Relaxed structures from a DFT study of these cases:
- MoO2Cl2 adsorbed on a full inhibitor layer of 1-octanethiol (bound by OctSH + OH* → C8H17S* + H2O; 4.5 per nm²) on amorphous Al2O3 with 7.2 OH per nm²
- the reaction [C8H17S]* + MoO2Cl2 → Cl* + [C8H17S]MoO2Cl at a full inhibitor layer of 1-octanethiol (bound by OctSH + OH* → C8H17S* + H2O; 4.5 per nm²) on amorphous Al2O3 with 7.2 OH per nm²
- the reaction O-H* + MoO2Cl2 → O-MoO2Cl* + HCl at a full inhibitor layer of 1-octanethiol (bound by OctSH + OH* → C8H17S* + H2O; 4.5 per nm²) on amorphous Al2O3 with 7.2 OH per nm²
- MoO2Cl2 adsorbed on a full inhibitor layer of 1-octanethiol (bound by OctSH + OH* → C8H17S* + H2O; 4.5 per nm²), less one molecule per cell, on amorphous Al2O3 with 7.2 OH per nm²
- the reaction [C8H17S]* + MoO2Cl2 → Cl* + [C8H17S]MoO2Cl at a full inhibitor layer of 1-octanethiol (bound by OctSH + OH* → C8H17S* + H2O; 4.5 per nm²), less one molecule per cell, on amorphous Al2O3 with 7.2 OH per nm²
- the reaction O-H* + MoO2Cl2 → O-MoO2Cl* + HCl at a full inhibitor layer of 1-octanethiol (bound by OctSH + OH* → C8H17S* + H2O; 4.5 per nm²), less one molecule per cell, on amorphous Al2O3 with 7.2 OH per nm²

They can include metastable forms and reference structures, such as a clean host or a free molecule. Learned potentials proposed many of the starting structures, and made any amorphous part.

A slab (Al36C40Cl2H94MoO58S5), relaxed in r2SCAN+rVV10 with the first 52 atoms held:
236
Lattice="10.3634 0 0 -0.0736 10.699 0 0 0 35" pbc="T T F"
H 0.559 4.656 6
H 9.607 0.713 6.199
H 5.632 10.403 6.731
O 0.467 5.129 6.829
O 9.748 10.666 6.761
H 9.216 6.821 7.071
O 5.081 10.394 7.52
H 5.85 3.325 7.611
H 1.074 0.032 7.696
O 8.667 6.339 7.703
O 9.895 2.857 7.856
O 7.309 9.059 7.923
O 7.394 1.112 8.008
O 5.21 2.731 8.013
O 2.407 3.369 8.13
Al 9.449 4.684 8.081
Al 1.776 5.05 8.104
O 2.843 6.349 8.106
Al 8.641 10.293 8.097
O 1.708 0.529 8.281
Al 1.059 2.227 8.485
Al 5.694 1.061 8.626
O 7.882 4.029 8.639
O 9.609 8.793 8.656
Al 8.473 2.212 8.85
Al 5.698 9.097 8.78
Al 8.071 7.672 8.858
O 3.776 9.044 9.201
Al 3.864 3.176 9.336
O 0.419 4.942 9.326
O 9.387 0.712 9.424
Al 3.141 7.388 9.432
O 4.031 1.361 9.509
O 6.329 7.542 9.528
Al 2.936 10.63 9.5
O 5.972 10.427 9.972
Al 6.879 4.149 10.114
O 0.801 2.328 10.245
O 5.134 4.168 10.174
Al 10.305 8.272 10.16
O 1.593 7.613 10.329
O 9.011 7.104 10.36
O 7.605 2.534 10.503
O 2.728 4.054 10.619
Al 0.226 0.58 10.739
O 4.096 6.629 10.674
Al 0.954 4.024 10.781
O 1.936 10.629 10.955
O 7.274 5.504 11.122
Al 5.875 6.843 11.183
O 9.971 9.604 11.252
Al 4.009 4.947 11.604
Al 5.872 10.144 11.642
Al 8.89 5.904 11.682
O 10.052 4.531 11.908
Al 8.049 1.881 12.094
Al 1.996 7.266 12.087
O 9.725 1.274 12.208
O 6.39 8.503 12.156
O 6.846 0.664 12.535
O 2.472 5.638 12.595
O 5.253 5.967 12.642
O 4.42 10.586 12.608
O 0.346 7.471 12.747
Al 2.57 10.446 12.676
O 4.504 3.632 12.811
Al 10.094 9.133 12.908
O 2.816 8.547 13.042
O 7.696 3.218 13.187
O 2.342 1.476 13.302
O 8.622 5.909 13.432
O 0.919 10.226 13.523
Al 0.424 1.24 13.694
Al 6.072 3.532 13.777
Al 9.529 4.311 13.791
Al 3.573 2.563 13.851
Al 7.027 8.584 13.883
O 8.795 8.579 13.935
Al 5.618 0.443 13.986
O 0.153 2.893 14.223
Al 2.176 5.336 14.319
Al 5.184 6.237 14.356
Al 9.73 6.954 14.428
O 5.22 2.069 14.501
O 0.48 5.517 14.591
O 6.06 7.587 14.844
Al 2.954 8.233 14.81
O 6.816 10.173 14.756
O 2.772 3.76 14.924
O 3.453 6.511 14.914
O 9.541 0.809 15.041
O 6.107 4.836 15.015
S 3.82 10.232 15.444
O 8.736 4.006 15.498
H 2.229 3.383 15.682
Al 9.614 2.487 15.815
Al 8.18 10.586 15.807
O 8.59 6.685 15.912
S 0.946 8.273 15.933
Al 7.59 5.206 15.984
H 8.329 7.547 16.323
H 1.006 6.052 16.828
O 8.403 9.196 16.839
H 4.828 0.907 17.06
C 4.426 10.564 17.131
S 7.735 1.627 17.228
S 1.034 2.394 17.214
C 1.151 7.031 17.286
H 9.25 9.185 17.296
H 5.314 9.945 17.277
O 4.098 4.216 17.528
H 2.179 7.109 17.641
S 5.09 7.279 17.825
H 2.539 0.172 17.951
Cl 7.256 4.907 18.142
H 9.531 7.397 18.085
H 1.193 4.548 18.249
C 3.411 10.407 18.242
C 0.179 7.207 18.449
H 3.216 9.345 18.426
C 0.645 3.643 18.501
H 9.939 3.868 18.457
H 9.498 0.962 18.745
C 8.406 0.961 18.813
Mo 4.487 5.239 18.804
H 0.11 6.234 18.94
H 7.995 10.624 18.886
H 6.251 8.954 19.028
H 0.656 9.236 19.085
H 4.159 1.454 19.291
C 5.994 7.925 19.295
H 6.927 7.364 19.378
C 4.014 0.387 19.502
O 2.992 5.653 19.486
C 0.581 8.225 19.508
H 4.936 10.694 19.75
H 8.245 2.805 19.915
H 2.128 3.037 19.926
C 1.045 3.21 19.901
H 1.586 7.968 19.867
H 6.816 1.8 19.974
C 7.91 1.768 20
H 0.569 2.256 20.153
H 4.217 8.373 20.411
H 9.006 8.629 20.372
H 2.114 0.645 20.463
H 0.962 5.256 20.51
Cl 5.344 4.137 20.643
C 5.174 7.872 20.573
C 3.1 0.235 20.708
C 9.975 8.219 20.69
H 4.928 6.835 20.833
C 0.672 4.285 20.917
H 2.86 9.872 20.924
H 9.946 4.313 21.046
H 9.781 7.179 20.986
H 8.196 0.068 21.271
C 8.364 1.15 21.321
H 9.447 1.28 21.446
H 6.129 9.528 21.567
H 0.296 10.036 21.622
H 3.832 1.986 21.713
C 5.886 8.477 21.773
C 3.654 0.929 21.943
H 6.841 7.964 21.936
C 0.123 8.991 21.9
H 7.838 3.786 22
H 2.426 3.98 22.117
H 4.637 0.504 22.183
H 1.105 8.591 22.186
C 1.352 4.145 22.271
H 6.556 1.623 22.379
C 7.637 1.706 22.543
H 1.598 6.246 22.6
H 0.976 3.262 22.803
H 4.049 8.839 22.829
H 8.572 9.322 22.842
H 1.757 1.204 22.908
C 7.971 3.153 22.884
C 5.028 8.385 23.029
C 1.157 5.388 23.127
C 9.563 8.937 23.112
C 2.754 0.824 23.163
H 9.031 3.228 23.162
H 0.084 5.606 23.213
H 4.832 7.329 23.257
H 7.864 1.077 23.414
H 9.411 7.891 23.41
H 2.535 10.468 23.428
H 7.347 5.78 23.523
H 6.052 3.645 23.713
H 10.316 0.075 23.99
C 7.107 3.699 24.013
H 5.884 10.103 23.998
H 3.437 2.634 24.092
C 5.659 9.056 24.24
C 10.102 9.731 24.296
C 3.289 1.583 24.369
H 2.826 5.023 24.437
C 7.443 5.133 24.404
C 1.763 5.288 24.519
H 6.624 8.581 24.452
H 4.283 1.197 24.627
H 0.735 9.357 24.551
H 8.496 5.186 24.708
H 2.157 7.38 24.789
H 7.205 3.051 24.894
H 1.288 4.465 25.068
H 5.506 5.652 25.227
H 1.381 1.906 25.346
C 1.629 6.577 25.319
H 0.574 6.876 25.346
H 3.811 9.466 25.262
H 8.233 10.133 25.323
C 6.557 5.652 25.529
C 4.78 8.999 25.481
C 9.206 9.679 25.524
C 2.369 1.497 25.578
H 4.563 7.953 25.724
H 6.82 6.672 25.818
H 9.028 8.646 25.839
H 2.225 0.459 25.889
H 2.767 2.051 26.431
H 6.644 5.02 26.416
H 9.653 10.211 26.367
H 5.677 0.03 26.455
H 3.217 6.165 26.738
C 2.164 6.458 26.739
C 5.402 9.678 26.694
H 6.378 9.223 26.899
H 1.613 5.699 27.3
H 2.083 7.402 27.281
H 3.548 10.048 27.755
C 4.523 9.588 27.933
H 4.349 8.546 28.211
H 4.977 10.09 28.789

A slab (Al36C32ClH77O56S4), relaxed in r2SCAN+rVV10 with the first 52 atoms held:
206
Lattice="10.3634 0 0 -0.0736 10.699 0 0 0 35" pbc="T T F"
H 0.559 4.656 6
H 9.607 0.713 6.199
H 5.632 10.403 6.731
O 0.467 5.129 6.829
O 9.748 10.666 6.761
H 9.216 6.821 7.071
O 5.081 10.394 7.52
H 5.85 3.325 7.611
H 1.074 0.032 7.696
O 8.667 6.339 7.703
O 9.895 2.857 7.856
O 7.309 9.059 7.923
O 7.394 1.112 8.008
O 5.21 2.731 8.013
O 2.407 3.369 8.13
Al 9.449 4.684 8.081
Al 1.776 5.05 8.104
O 2.843 6.349 8.106
Al 8.641 10.293 8.097
O 1.708 0.529 8.281
Al 1.059 2.227 8.485
Al 5.694 1.061 8.626
O 7.882 4.029 8.639
O 9.609 8.793 8.656
Al 8.473 2.212 8.85
Al 5.698 9.097 8.78
Al 8.071 7.672 8.858
O 3.776 9.044 9.201
Al 3.864 3.176 9.336
O 0.419 4.942 9.326
O 9.387 0.712 9.424
Al 3.141 7.388 9.432
O 4.031 1.361 9.509
O 6.329 7.542 9.528
Al 2.936 10.63 9.5
O 5.972 10.427 9.972
Al 6.879 4.149 10.114
O 0.801 2.328 10.245
O 5.134 4.168 10.174
Al 10.305 8.272 10.16
O 1.593 7.613 10.329
O 9.011 7.104 10.36
O 7.605 2.534 10.503
O 2.728 4.054 10.619
Al 0.226 0.58 10.739
O 4.096 6.629 10.674
Al 0.954 4.024 10.781
O 1.936 10.629 10.955
O 7.274 5.504 11.122
Al 5.875 6.843 11.183
O 9.971 9.604 11.252
Al 4.009 4.947 11.604
Al 5.875 10.143 11.648
Al 8.892 5.903 11.68
O 10.05 4.529 11.905
Al 8.059 1.875 12.093
Al 1.994 7.255 12.076
O 9.736 1.27 12.218
O 6.386 8.499 12.173
O 6.851 0.662 12.537
O 2.471 5.63 12.588
O 5.247 5.976 12.636
O 4.423 10.585 12.625
O 0.348 7.469 12.737
Al 2.572 10.439 12.669
O 4.506 3.628 12.812
Al 10.099 9.132 12.906
O 2.816 8.545 13.007
O 7.717 3.209 13.196
O 2.358 1.452 13.355
O 8.622 5.917 13.427
O 0.925 10.22 13.53
Al 0.423 1.237 13.72
Al 6.083 3.512 13.77
Al 9.513 4.318 13.8
Al 3.589 2.558 13.863
Al 7.037 8.562 13.901
O 8.805 8.578 13.934
Al 5.629 0.422 14.004
O 0.139 2.9 14.235
Al 2.18 5.328 14.311
Al 5.194 6.223 14.352
Al 9.744 6.955 14.419
O 5.226 2.051 14.497
O 0.488 5.512 14.577
Al 2.962 8.224 14.765
O 6.842 10.157 14.758
O 2.772 3.751 14.943
O 3.461 6.504 14.897
O 6.088 7.554 14.884
O 6.112 4.82 14.972
O 9.556 0.818 15.071
O 8.733 4.055 15.528
S 3.917 10.122 15.541
H 2.174 3.332 15.633
Al 9.587 2.516 15.823
Al 8.194 10.589 15.825
O 8.641 6.704 15.899
S 0.971 8.266 15.907
Al 7.559 5.266 15.99
H 8.392 7.551 16.342
H 0.942 6.043 16.789
O 8.432 9.232 16.883
H 5.433 8.949 16.998
S 7.635 1.695 17.122
C 4.815 9.84 17.114
H 5.549 0.009 17.172
S 1.02 2.312 17.221
C 1.177 7.004 17.243
H 9.24 9.246 17.402
H 2.227 7.006 17.548
Cl 6.791 5.413 17.989
H 1.484 4.512 18.062
H 9.589 7.304 18.107
H 3.018 10.441 18.131
C 3.894 9.812 18.322
C 0.264 7.241 18.438
C 0.917 3.666 18.451
H 10.237 3.984 18.545
H 3.522 8.797 18.494
H 9.251 1.147 18.839
C 8.162 1.249 18.829
H 0.635 9.36 18.768
H 0.305 6.332 19.046
H 7.715 0.282 19.07
H 5.058 0.646 19.331
C 0.616 8.419 19.336
H 8.066 3.303 19.404
C 4.605 10.341 19.564
H 6.596 2.422 19.699
H 2.514 2.93 19.688
H 1.635 8.289 19.721
C 7.688 2.345 19.767
C 1.484 3.285 19.81
H 5.483 9.726 19.796
H 8.998 8.715 20.132
H 0.913 2.452 20.237
H 1.985 5.322 20.245
H 2.788 0.128 20.455
C 10.013 8.532 20.51
C 1.453 4.496 20.735
H 0.414 4.834 20.85
H 7.496 4.764 20.838
C 3.686 10.43 20.775
H 9.967 7.563 21.025
H 0.038 10.592 21.013
C 8.092 2.13 21.221
H 3.489 9.425 21.17
H 9.175 2.27 21.327
H 6.789 7.097 21.288
H 7.886 1.093 21.51
H 4.457 1.63 21.475
C 0.025 9.614 21.515
C 4.311 0.621 21.879
C 7.584 4.552 21.908
H 1.049 9.442 21.869
H 3.097 3.939 22.008
H 6.273 2.863 22.076
C 2.063 4.293 22.114
H 5.306 0.272 22.183
C 7.346 3.067 22.17
H 8.612 4.815 22.191
H 5.579 5.171 22.347
H 2.536 6.375 22.339
C 6.816 6.929 22.371
H 8.415 9.791 22.352
C 6.598 5.447 22.648
H 1.523 3.505 22.655
H 7.823 7.21 22.696
H 4.779 7.59 22.703
C 9.446 9.669 22.708
H 2.411 1.059 22.774
C 2.042 5.586 22.922
H 5.977 8.876 22.865
H 1.001 5.914 23.046
C 3.397 0.698 23.094
C 5.788 7.818 23.057
H 9.927 1.03 23.172
H 7.609 2.832 23.207
H 9.468 8.703 23.229
H 3.159 10.387 23.493
C 9.846 0.075 23.704
H 6.657 5.261 23.729
H 4.111 2.6 23.794
H 5.797 7.67 24.141
H 0.396 10.587 24.141
C 3.926 1.599 24.201
H 3.761 5.208 24.159
C 2.707 5.489 24.287
H 7.819 0.422 24.384
H 4.899 1.225 24.54
H 3.054 7.6 24.482
C 8.801 0.191 24.806
H 2.246 4.68 24.866
H 1.997 2.081 25.06
C 2.628 6.787 25.08
H 1.575 7.047 25.24
C 2.968 1.695 25.381
H 8.633 9.95 25.357
H 9.05 0.975 25.522
H 2.798 0.712 25.827
H 3.35 2.356 26.161
H 4.407 6.474 26.275
C 3.348 6.704 26.418
H 2.923 5.916 27.044
H 3.283 7.642 26.973

A molecule (C8ClH17MoO2S), relaxed in r2SCAN+rVV10:
30
C8ClH17MoO2S
C -1.507 0.169 4.459
C -0.635 0.162 3.211
C -1.31 -0.515 2.024
C -0.446 -0.532 0.77
C -1.14 -1.187 -0.419
C -0.254 -1.346 -1.653
C 0.249 -0.016 -2.207
C 1.059 -0.214 -3.476
S 1.633 1.352 -4.257
H -2.446 0.697 4.277
H -1.007 0.658 5.296
H -1.756 -0.849 4.767
H -0.373 1.189 2.936
H 0.311 -0.346 3.423
H -2.256 -0.003 1.806
H -1.578 -1.543 2.296
H 0.491 -1.063 0.981
H -0.164 0.497 0.523
H -2.03 -0.604 -0.685
H -1.503 -2.175 -0.118
H 0.605 -1.98 -1.405
H -0.813 -1.872 -2.435
H -0.595 0.652 -2.407
H 0.869 0.479 -1.454
H 0.462 -0.696 -4.253
H 1.946 -0.823 -3.293
Mo 2.886 2.256 -2.558
O 4.004 3.276 -3.293
O 3.676 0.973 -1.799
Cl 1.623 3.404 -1.059

A slab (Al36C32Cl2H78MoO59S4), relaxed in r2SCAN+rVV10 with the first 52 atoms held:
212
Lattice="10.3634 0 0 -0.0736 10.699 0 0 0 35" pbc="T T F"
H 0.559 4.656 6
H 9.607 0.713 6.199
H 5.632 10.403 6.731
O 0.467 5.129 6.829
O 9.748 10.666 6.761
H 9.216 6.821 7.071
O 5.081 10.394 7.52
H 5.85 3.325 7.611
H 1.074 0.032 7.696
O 8.667 6.339 7.703
O 9.895 2.857 7.856
O 7.309 9.059 7.923
O 7.394 1.112 8.008
O 5.21 2.731 8.013
O 2.407 3.369 8.13
Al 9.449 4.684 8.081
Al 1.776 5.05 8.104
O 2.843 6.349 8.106
Al 8.641 10.293 8.097
O 1.708 0.529 8.281
Al 1.059 2.227 8.485
Al 5.694 1.061 8.626
O 7.882 4.029 8.639
O 9.609 8.793 8.656
Al 8.473 2.212 8.85
Al 5.698 9.097 8.78
Al 8.071 7.672 8.858
O 3.776 9.044 9.201
Al 3.864 3.176 9.336
O 0.419 4.942 9.326
O 9.387 0.712 9.424
Al 3.141 7.388 9.432
O 4.031 1.361 9.509
O 6.329 7.542 9.528
Al 2.936 10.63 9.5
O 5.972 10.427 9.972
Al 6.879 4.149 10.114
O 0.801 2.328 10.245
O 5.134 4.168 10.174
Al 10.305 8.272 10.16
O 1.593 7.613 10.329
O 9.011 7.104 10.36
O 7.605 2.534 10.503
O 2.728 4.054 10.619
Al 0.226 0.58 10.739
O 4.096 6.629 10.674
Al 0.954 4.024 10.781
O 1.936 10.629 10.955
O 7.274 5.504 11.122
Al 5.875 6.843 11.183
O 9.971 9.604 11.252
Al 4.009 4.947 11.604
Al 8.883 5.917 11.682
Al 5.89 10.123 11.659
O 10.059 4.563 11.906
Al 2.031 7.253 12.045
Al 8.037 1.861 12.104
O 9.722 1.26 12.211
O 6.408 8.474 12.218
O 6.879 0.599 12.584
O 2.508 5.642 12.594
O 5.24 6.005 12.636
O 4.431 10.556 12.633
O 0.387 7.501 12.702
Al 2.576 10.466 12.663
O 4.483 3.634 12.832
Al 10.14 9.174 12.905
O 2.802 8.561 12.968
O 7.638 3.181 13.172
O 2.349 1.476 13.339
O 8.689 6.014 13.441
O 0.944 10.262 13.535
Al 0.387 1.252 13.73
Al 6.048 3.452 13.812
Al 9.603 4.406 13.803
Al 3.566 2.562 13.882
Al 7.148 8.5 13.908
Al 5.613 0.356 14.03
O 8.9 8.638 13.992
O 0.084 2.91 14.2
Al 2.271 5.33 14.326
Al 5.205 6.198 14.349
Al 9.974 7.017 14.364
O 5.174 1.981 14.49
O 0.583 5.506 14.536
Al 2.777 8.238 14.719
O 6.791 10.039 14.819
O 3.501 6.584 14.894
O 6.523 7.207 14.887
O 2.787 3.754 14.983
O 6.016 4.759 14.987
O 9.482 0.842 15.062
O 1.08 8.002 15.269
O 8.688 4.223 15.403
S 3.802 10.019 15.618
H 2.144 3.384 15.686
Al 7.544 5.599 15.689
Al 9.428 2.622 15.75
O 8.991 6.826 15.905
Al 8.17 10.59 15.867
H 0.893 8.126 16.218
H 8.667 8.325 16.457
H 9.525 6.544 16.673
H 5.248 8.475 16.794
S 7.444 1.792 16.914
O 8.543 9.2 16.923
S 0.864 2.55 17.144
C 4.677 9.351 17.103
H 5.385 10.136 17.37
H 4.766 5.464 17.749
H 5.676 3.953 17.777
S 7.165 5.818 17.912
H 2.794 8.603 17.866
H 1.234 4.728 18.138
C 5.586 4.936 18.246
C 3.711 9.076 18.241
H 3.183 0.45 18.393
Cl 0.137 7.472 18.367
C 0.718 3.822 18.464
H 10.029 4.077 18.593
C 7.825 2.128 18.692
H 7.826 3.221 18.749
H 8.827 1.757 18.9
H 4.186 8.343 18.897
Mo 8.449 8.756 19.021
O 6.777 8.993 19.001
C 3.37 10.317 19.058
H 6.648 0.46 19.313
O 9.104 10.243 19.432
H 5.825 1.996 19.48
H 2.397 3.071 19.543
C 6.794 1.5 19.607
H 1.278 10.307 19.586
H 4.279 10.615 19.592
C 1.34 3.278 19.742
C 5.301 4.812 19.735
H 3.807 6.334 19.843
H 4.568 4.007 19.878
H 0.882 2.309 19.972
C 2.239 10.084 20.061
H 5.434 6.918 20.183
H 6.212 4.5 20.26
H 2.199 9.023 20.335
C 4.745 6.083 20.358
H 1.52 5.221 20.677
H 9.454 4.658 20.776
C 1.199 4.206 20.945
Cl 8.573 7.63 21.005
H 2.704 1.249 21.079
H 8.264 1.163 21.125
C 7.229 1.52 21.07
C 2.468 0.207 21.334
H 6.028 10.411 21.38
H 7.234 2.545 21.46
C 10.151 4.25 21.519
H 0.384 0.603 21.71
H 9.825 3.222 21.722
H 1.886 3.866 21.73
C 4.466 5.94 21.847
H 2.672 7.125 21.829
C 6.353 0.621 21.943
H 3.263 10.531 21.89
H 3.965 4.981 22.03
C 1.244 0.17 22.237
H 5.401 1.12 22.158
H 4.11 8.023 22.276
H 5.415 5.898 22.396
C 3.602 7.059 22.41
H 0.901 9.824 22.435
H 7.925 5.308 22.556
H 0.037 6.102 22.567
C 10.053 5.088 22.79
H 7.897 10.392 22.993
C 7.035 0.211 23.24
H 1.653 1.959 23.358
C 8.64 5.136 23.371
H 8.46 2.997 23.496
H 0.378 4.686 23.545
C 1.459 0.897 23.558
H 6.131 3.846 23.645
H 5.811 9.118 23.56
H 7.322 1.104 23.806
C 3.256 6.858 23.878
H 1.536 8.142 23.868
H 2.367 0.509 24.034
H 2.699 5.919 23.988
H 8.538 5.995 24.045
H 9.735 1.172 24.073
C 8.247 3.869 24.122
C 6.115 10.009 24.126
H 3.017 8.93 24.375
H 5.187 10.528 24.4
C 0.282 0.76 24.512
C 6.779 3.853 24.526
H 4.179 6.732 24.457
C 2.442 8.001 24.468
H 0.013 10.407 24.74
H 8.882 3.767 25.009
H 6.531 2.976 25.127
H 6.523 4.74 25.112
H 7.758 9.037 25.107
C 6.846 9.575 25.391
H 0.461 1.28 25.455
H 5.687 7.788 25.786
C 2.06 7.771 25.923
H 7.178 10.466 25.936
H 1.44 6.878 26.027
H 1.501 8.615 26.332
C 5.994 8.702 26.3
H 2.949 7.628 26.543
H 5.084 9.226 26.605
H 6.531 8.411 27.204

A slab (Al36C32Cl2H78MoO59S4), relaxed in r2SCAN+rVV10 with the first 52 atoms held:
212
Lattice="10.3634 0 0 -0.0736 10.699 0 0 0 35" pbc="T T F"
H 0.559 4.656 6
H 9.607 0.713 6.199
H 5.632 10.403 6.731
O 0.467 5.129 6.829
O 9.748 10.666 6.761
H 9.216 6.821 7.071
O 5.081 10.394 7.52
H 5.85 3.325 7.611
H 1.074 0.032 7.696
O 8.667 6.339 7.703
O 9.895 2.857 7.856
O 7.309 9.059 7.923
O 7.394 1.112 8.008
O 5.21 2.731 8.013
O 2.407 3.369 8.13
Al 9.449 4.684 8.081
Al 1.776 5.05 8.104
O 2.843 6.349 8.106
Al 8.641 10.293 8.097
O 1.708 0.529 8.281
Al 1.059 2.227 8.485
Al 5.694 1.061 8.626
O 7.882 4.029 8.639
O 9.609 8.793 8.656
Al 8.473 2.212 8.85
Al 5.698 9.097 8.78
Al 8.071 7.672 8.858
O 3.776 9.044 9.201
Al 3.864 3.176 9.336
O 0.419 4.942 9.326
O 9.387 0.712 9.424
Al 3.141 7.388 9.432
O 4.031 1.361 9.509
O 6.329 7.542 9.528
Al 2.936 10.63 9.5
O 5.972 10.427 9.972
Al 6.879 4.149 10.114
O 0.801 2.328 10.245
O 5.134 4.168 10.174
Al 10.305 8.272 10.16
O 1.593 7.613 10.329
O 9.011 7.104 10.36
O 7.605 2.534 10.503
O 2.728 4.054 10.619
Al 0.226 0.58 10.739
O 4.096 6.629 10.674
Al 0.954 4.024 10.781
O 1.936 10.629 10.955
O 7.274 5.504 11.122
Al 5.875 6.843 11.183
O 9.971 9.604 11.252
Al 4.009 4.947 11.604
Al 8.883 5.934 11.693
Al 5.904 10.113 11.658
O 10.052 4.575 11.904
Al 2.003 7.239 12.05
Al 8.049 1.865 12.097
O 9.732 1.274 12.198
O 6.423 8.462 12.217
O 6.889 0.602 12.577
O 2.493 5.627 12.588
O 5.23 6.012 12.647
O 4.443 10.534 12.645
O 0.354 7.479 12.701
Al 2.58 10.447 12.658
O 4.506 3.627 12.816
Al 10.143 9.158 12.905
O 2.789 8.543 12.972
O 7.66 3.187 13.17
O 2.363 1.472 13.302
O 8.66 6.014 13.457
O 0.945 10.262 13.524
Al 0.423 1.28 13.695
Al 6.064 3.459 13.8
Al 9.578 4.408 13.793
Al 3.588 2.548 13.852
Al 7.138 8.466 13.919
Al 5.639 0.355 14.022
O 8.895 8.655 14.011
O 0.11 2.943 14.173
Al 2.239 5.303 14.314
Al 5.179 6.193 14.365
Al 9.928 7.012 14.437
O 5.197 1.98 14.483
O 0.561 5.523 14.547
Al 2.746 8.216 14.726
O 6.796 10.019 14.802
O 2.772 3.722 14.937
O 3.456 6.561 14.895
O 6.463 7.224 14.93
O 9.532 0.875 15.002
O 6.03 4.76 14.978
O 1.036 8.033 15.288
O 8.678 4.197 15.418
H 2.131 3.308 15.614
S 3.766 10.029 15.584
Al 9.467 2.611 15.737
Al 7.548 5.581 15.711
Al 8.243 10.562 15.756
H 0.702 8.688 15.919
O 8.927 6.781 15.96
H 8.749 7.653 16.381
O 8.867 9.3 16.795
S 7.543 1.65 16.969
H 5.328 8.907 17.011
S 0.87 2.654 17.168
H 0.185 4.99 17.195
C 4.444 9.515 17.214
H 1.931 4.785 17.404
H 3.083 7.874 17.461
Cl 4.54 3.338 17.674
C 0.949 4.411 17.717
H 8.848 9.449 17.743
H 1.741 10.104 17.689
H 4.754 10.445 17.696
S 6.873 5.525 17.967
C 3.414 8.755 18.031
H 8.578 7.161 18.302
C 2.213 9.561 18.52
H 9.082 0.883 18.697
C 8.118 1.396 18.697
C 7.698 6.881 18.88
H 7.004 7.727 18.888
H 3.938 8.345 18.9
H 1.466 8.854 18.898
H 8.289 2.404 19.079
H 3.226 0.68 19.244
C 0.834 4.536 19.224
H 2.167 6.222 19.227
H 6.887 10.343 19.236
H 6.101 1.17 19.366
H 0.478 6.666 19.355
C 7.07 0.693 19.545
H 10.177 4.286 19.536
H 0.822 1.006 19.621
C 2.557 10.545 19.637
H 1.494 3.805 19.697
Mo 5.074 4.357 19.663
C 1.219 5.932 19.7
C 1.397 0.406 20.337
H 9.029 5.943 20.289
C 8.112 6.533 20.304
H 3.187 10.033 20.378
O 6.347 3.602 20.459
O 3.701 3.81 20.483
Cl 4.867 6.519 20.464
H 0.677 10.272 20.649
H 9.114 8.406 20.721
H 7.361 5.913 20.79
C 7.414 0.801 21.027
H 7.388 8.408 21.047
C 8.296 7.797 21.134
H 2.472 7.866 21.126
H 7.791 1.811 21.211
H 2.421 2.062 21.247
C 1.392 6.01 21.21
H 8.234 0.121 21.28
H 5.325 1.009 21.522
C 1.741 1.26 21.55
H 10.344 2.492 21.509
H 2.218 5.349 21.492
H 0.792 8.048 21.59
H 0.501 5.603 21.706
C 1.675 7.412 21.728
C 6.228 0.568 21.961
H 5.951 10.192 22.068
C 0.523 1.87 22.231
H 2.291 0.649 22.277
H 10.19 1.074 22.524
C 8.557 7.52 22.61
H 9.443 6.885 22.721
H 7.716 6.942 23.014
H 9.535 9.399 22.971
H 6.52 2.291 23.185
H 1.596 3.494 23.184
C 2.088 7.426 23.192
H 3.117 9.312 23.169
C 6.466 1.204 23.325
H 3.001 6.83 23.311
H 7.823 9.399 23.34
C 8.734 8.795 23.42
C 0.894 2.7 23.452
H 1.419 9.431 23.583
H 7.451 0.904 23.705
C 2.32 8.825 23.744
H 1.319 6.92 23.791
H 0.017 3.167 23.908
H 4.41 1.109 23.959
H 1.376 2.078 24.212
C 5.405 0.881 24.366
H 5.335 10.502 24.574
C 9.049 8.559 24.89
H 9.957 7.95 24.977
C 2.678 8.828 25.223
H 10.053 10.429 25.224
H 8.244 7.97 25.346
H 5.585 2.726 25.444
H 3.606 8.279 25.403
H 2.811 9.841 25.605
H 8.334 10.471 25.556
C 5.608 1.653 25.664
C 9.233 9.854 25.671
H 1.894 8.348 25.813
H 6.614 1.447 26.05
H 3.564 1.54 26.374
C 4.574 1.325 26.731
H 4.611 0.267 27
C 9.508 9.625 27.15
H 0.048 9.028 27.294
H 4.736 1.906 27.64
H 8.682 9.087 27.621
H 9.643 10.567 27.685
